Relaxed structures: monolayer HfS2 on Pd(110)

The learned potential PET-MAD placed the sheet on the contact. DFT then relaxed the sheet and the contact's outer planes.

The sheet on a slab of the contact (Hf13Pd84S26), relaxed in r2SCAN+rVV10:
123
Lattice="-1.8166 9.4394 0 -14.5329 -6.2929 0 0 0 25.8561" pbc="T T F"
Pd -12.522 -5.057 7.036
Pd -8.499 -2.585 7.036
Pd -10.965 -1.461 7.036
Pd -13.43 -0.337 7.036
Pd -4.477 -0.112 7.036
Pd -6.942 1.011 7.036
Pd -9.408 2.135 7.036
Pd -0.454 2.36 7.036
Pd -11.873 3.259 7.036
Pd -2.92 3.484 7.036
Pd -5.385 4.607 7.036
Pd -7.85 5.731 7.036
Pd -1.362 7.08 7.036
Pd -3.828 8.203 7.036
Pd -10.51 -3.821 8.296
Pd -12.976 -2.697 8.296
Pd -6.488 -1.348 8.296
Pd -8.953 -0.225 8.296
Pd 0 0 8.296
Pd -11.419 0.899 8.296
Pd -2.465 1.124 8.296
Pd -13.884 2.023 8.296
Pd -4.931 2.248 8.296
Pd -7.396 3.371 8.296
Pd -9.862 4.495 8.296
Pd -0.908 4.72 8.296
Pd -3.374 5.843 8.296
Pd -5.839 6.967 8.296
Pd -12.522 -5.057 9.729
Pd -8.499 -2.585 9.729
Pd -10.965 -1.461 9.729
Pd -13.43 -0.337 9.729
Pd -4.477 -0.112 9.729
Pd -6.942 1.011 9.729
Pd -9.408 2.135 9.729
Pd -0.454 2.36 9.729
Pd -11.873 3.259 9.729
Pd -2.92 3.484 9.729
Pd -5.385 4.607 9.729
Pd -7.85 5.731 9.729
Pd -1.362 7.08 9.729
Pd -3.828 8.203 9.729
Pd -10.51 -3.821 11.101
Pd -12.976 -2.697 11.101
Pd -6.488 -1.348 11.101
Pd -8.953 -0.225 11.101
Pd 0 0 11.101
Pd -11.419 0.899 11.101
Pd -2.465 1.124 11.101
Pd -13.884 2.023 11.101
Pd -4.931 2.248 11.101
Pd -7.396 3.371 11.101
Pd -9.862 4.495 11.101
Pd -0.908 4.72 11.101
Pd -3.374 5.843 11.101
Pd -5.839 6.967 11.101
Pd -12.536 -5.058 12.474
Pd -8.525 -2.58 12.483
Pd -10.972 -1.453 12.476
Pd -13.458 -0.372 12.492
Pd -4.461 -0.108 12.473
Pd -15.878 0.801 12.485
Pd -6.97 1.017 12.504
Pd -9.385 2.155 12.501
Pd -0.465 2.343 12.491
Pd -11.895 3.257 12.473
Pd -2.895 3.51 12.49
Pd -5.388 4.61 12.504
Pd -7.829 5.727 12.496
Pd -3.813 8.208 12.487
Pd -6.507 -1.338 13.745
Pd -4.947 2.255 13.742
Pd -11.409 0.922 13.766
Pd -9.871 4.519 13.762
Pd -3.357 5.915 13.845
Pd -10.525 -3.836 13.854
Pd -12.93 -2.741 13.883
Pd -8.995 -0.238 13.926
Pd -2.525 1.084 13.91
Pd -13.851 1.996 13.889
Pd -5.863 6.98 13.902
Pd -14.493 -6.249 13.99
Pd -7.414 3.389 14.019
Pd -0.92 4.646 14.014
S -15.43 1.522 15.543
S -0.971 1.662 15.524
S -13.585 -1.344 15.56
S -11.555 -4.781 15.689
S -2.895 4.625 15.663
S -4.664 7.892 15.669
S -9.751 -1.497 15.813
S -6.38 4.71 15.846
S -8.075 1.607 15.922
S -4.707 1.595 15.891
S -11.639 1.748 15.869
S -6.412 -1.496 16.005
S -9.931 4.819 16.012
Hf -13.655 -5.73 16.838
Hf -11.815 -2.576 16.873
Hf -0.876 3.763 16.94
Hf -2.752 6.821 16.961
Hf -13.575 0.629 17.123
Hf -2.713 0.584 17.059
Hf -9.96 0.556 17.312
Hf -4.521 3.694 17.35
Hf -6.335 6.855 17.266
Hf -8.121 3.703 17.375
Hf -8.14 -2.572 17.527
Hf -6.332 0.569 17.517
Hf -11.752 3.744 17.462
S -13.613 -3.637 18.307
S -15.453 -0.48 18.421
S -2.659 8.95 18.372
S -11.866 -0.558 18.524
S -13.76 2.695 18.523
S -2.582 2.657 18.536
S -4.435 5.864 18.626
S -10.137 -3.538 18.681
S -4.389 -0.479 18.704
S -9.96 2.639 18.815
S -8.082 5.819 18.823
S -8.199 -0.443 18.883
S -6.303 2.713 18.861

The sheet on a slab of the contact (Hf13Pd98S26), relaxed in r2SCAN+rVV10:
137
Lattice="-1.8166 9.4394 0 -14.5329 -6.2929 0 0 0 27.2501" pbc="T T F"
Pd -10.51 -3.821 7.042
Pd -12.976 -2.697 7.042
Pd -6.488 -1.348 7.042
Pd -8.953 -0.225 7.042
Pd 0 0 7.042
Pd -11.419 0.899 7.042
Pd -2.465 1.124 7.042
Pd -13.884 2.023 7.042
Pd -4.931 2.248 7.042
Pd -7.396 3.371 7.042
Pd -9.862 4.495 7.042
Pd -0.908 4.72 7.042
Pd -3.374 5.843 7.042
Pd -5.839 6.967 7.042
Pd -12.522 -5.057 8.308
Pd -8.499 -2.585 8.308
Pd -10.965 -1.461 8.308
Pd -13.43 -0.337 8.308
Pd -4.477 -0.112 8.308
Pd -6.942 1.011 8.308
Pd -9.408 2.135 8.308
Pd -0.454 2.36 8.308
Pd -11.873 3.259 8.308
Pd -2.92 3.484 8.308
Pd -5.385 4.607 8.308
Pd -7.85 5.731 8.308
Pd -1.362 7.08 8.308
Pd -3.828 8.203 8.308
Pd -10.51 -3.821 9.736
Pd -12.976 -2.697 9.736
Pd -6.488 -1.348 9.736
Pd -8.953 -0.225 9.736
Pd 0 0 9.736
Pd -11.419 0.899 9.736
Pd -2.465 1.124 9.736
Pd -13.884 2.023 9.736
Pd -4.931 2.248 9.736
Pd -7.396 3.371 9.736
Pd -9.862 4.495 9.736
Pd -0.908 4.72 9.736
Pd -3.374 5.843 9.736
Pd -5.839 6.967 9.736
Pd -12.522 -5.057 11.111
Pd -8.499 -2.585 11.111
Pd -10.965 -1.461 11.111
Pd -13.43 -0.337 11.111
Pd -4.477 -0.112 11.111
Pd -6.942 1.011 11.111
Pd -9.408 2.135 11.111
Pd -0.454 2.36 11.111
Pd -11.873 3.259 11.111
Pd -2.92 3.484 11.111
Pd -5.385 4.607 11.111
Pd -7.85 5.731 11.111
Pd -1.362 7.08 11.111
Pd -3.828 8.203 11.111
Pd -10.51 -3.821 12.498
Pd -12.976 -2.697 12.498
Pd -6.488 -1.348 12.498
Pd -8.953 -0.225 12.498
Pd 0 0 12.498
Pd -11.419 0.899 12.498
Pd -2.465 1.124 12.498
Pd -13.884 2.023 12.498
Pd -4.931 2.248 12.498
Pd -7.396 3.371 12.498
Pd -9.862 4.495 12.498
Pd -0.908 4.72 12.498
Pd -3.374 5.843 12.498
Pd -5.839 6.967 12.498
Pd -12.551 -5.091 13.885
Pd -14.97 -3.916 13.879
Pd -8.474 -2.563 13.889
Pd -10.987 -1.461 13.864
Pd -13.442 -0.339 13.867
Pd -4.483 -0.109 13.893
Pd -6.922 1.006 13.885
Pd -9.432 2.14 13.874
Pd -11.877 3.268 13.866
Pd -2.909 3.49 13.877
Pd -5.372 4.612 13.863
Pd -7.878 5.737 13.892
Pd -1.376 7.06 13.884
Pd -3.806 8.229 13.88
Pd -7.42 3.384 15.139
Pd -5.864 6.98 15.137
Pd -10.493 -3.8 15.157
Pd -8.962 -0.203 15.156
Pd -2.459 1.204 15.246
Pd -12.929 -2.721 15.306
Pd -11.423 0.893 15.26
Pd -13.837 1.972 15.276
Pd -4.969 2.256 15.304
Pd -9.899 4.489 15.333
Pd -3.452 5.796 15.323
Pd -15.405 -1.532 15.385
Pd -6.511 -1.329 15.43
Pd -1.839 9.363 15.421
S -14.534 -3.202 16.922
S -14.494 3.377 16.937
S -1.874 6.381 16.904
S -1.99 -0.104 17.048
S -12.467 -0.067 17.074
S -3.758 3.166 17.055
S -5.473 -0.014 17.241
S -10.656 3.22 17.205
S -10.726 -2.969 17.254
S -8.982 6.321 17.32
S -5.621 6.31 17.282
S -9.022 0.099 17.406
S -7.323 3.221 17.399
Hf -14.564 -1.013 18.226
Hf -12.723 2.146 18.252
Hf -1.85 2.094 18.348
Hf -1.785 8.478 18.328
Hf -3.625 5.3 18.445
Hf -12.669 -4.09 18.495
Hf -3.62 -1.029 18.739
Hf -5.434 2.131 18.66
Hf -10.871 5.276 18.706
Hf -10.845 -0.974 18.849
Hf -7.217 -1.021 18.77
Hf -9.05 2.149 18.922
Hf -7.245 5.287 18.912
S -14.519 1.08 19.69
S -14.541 -5.202 19.799
S -1.751 4.226 19.754
S -12.852 -2.032 19.904
S -12.781 4.157 19.905
S -3.488 7.373 19.917
S -3.526 1.139 20.015
S -11.051 1.179 20.069
S -5.293 4.238 20.091
S -9.057 -2.085 20.208
S -7.175 1.095 20.217
S -5.395 -2.01 20.258
S -9.111 4.273 20.28
